Relaxed crystal structures

Nb2Mn2Al (C2/m), relaxed in r2SCAN:
{"group": "C2/m", "cell": {"a": 8.84, "b": 4.989, "c": 17.657, "beta": 99.93}, "sites": [["Al", "2a", 0, 0, 0], ["Al", "4i", 0.0827, 0, 0.2362], ["Al", "4i", 0.9488, 0, 0.3568], ["Mn", "4i", 0.2112, 0, 0.1175], ["Mn", "8j", 0.9542, 0.2583, 0.1185], ["Mn", "8j", 0.7027, 0.2473, 0.3572], ["Nb", "4i", 0.6781, 0, 0.031], ["Nb", "4i", 0.7366, 0, 0.2057], ["Nb", "4i", 0.4208, 0, 0.2655], ["Nb", "4i", 0.4769, 0, 0.4284], ["Nb", "4i", 0.166, 0, 0.5002]]}

Nb2Mn2Al (C2/m), relaxed in PBEsol:
{"group": "C2/m", "cell": {"a": 8.553, "b": 4.813, "c": 17.253, "beta": 100.3}, "sites": [["Al", "2a", 0, 0, 0], ["Al", "4i", 0.0865, 0, 0.2345], ["Al", "4i", 0.9566, 0, 0.3554], ["Mn", "4i", 0.2157, 0, 0.1168], ["Mn", "8j", 0.9541, 0.2592, 0.1168], ["Mn", "8j", 0.7034, 0.2317, 0.3546], ["Nb", "4i", 0.6767, 0, 0.0303], ["Nb", "4i", 0.7331, 0, 0.2034], ["Nb", "4i", 0.42, 0, 0.2596], ["Nb", "4i", 0.4721, 0, 0.4249], ["Nb", "4i", 0.1688, 0, 0.5013]]}

Nb2Mn2Si (C2/m), relaxed in r2SCAN:
{"group": "C2/m", "cell": {"a": 8.61, "b": 4.876, "c": 17.4, "beta": 99.95}, "sites": [["Si", "2a", 0, 0, 0], ["Si", "4i", 0.0836, 0, 0.2342], ["Si", "4i", 0.9487, 0, 0.3573], ["Mn", "4i", 0.2089, 0, 0.1165], ["Mn", "8j", 0.9542, 0.2558, 0.1177], ["Mn", "8j", 0.7009, 0.2486, 0.3537], ["Nb", "4i", 0.6776, 0, 0.0305], ["Nb", "4i", 0.7366, 0, 0.2065], ["Nb", "4i", 0.421, 0, 0.2633], ["Nb", "4i", 0.4766, 0, 0.4266], ["Nb", "4i", 0.1659, 0, 0.4993]]}
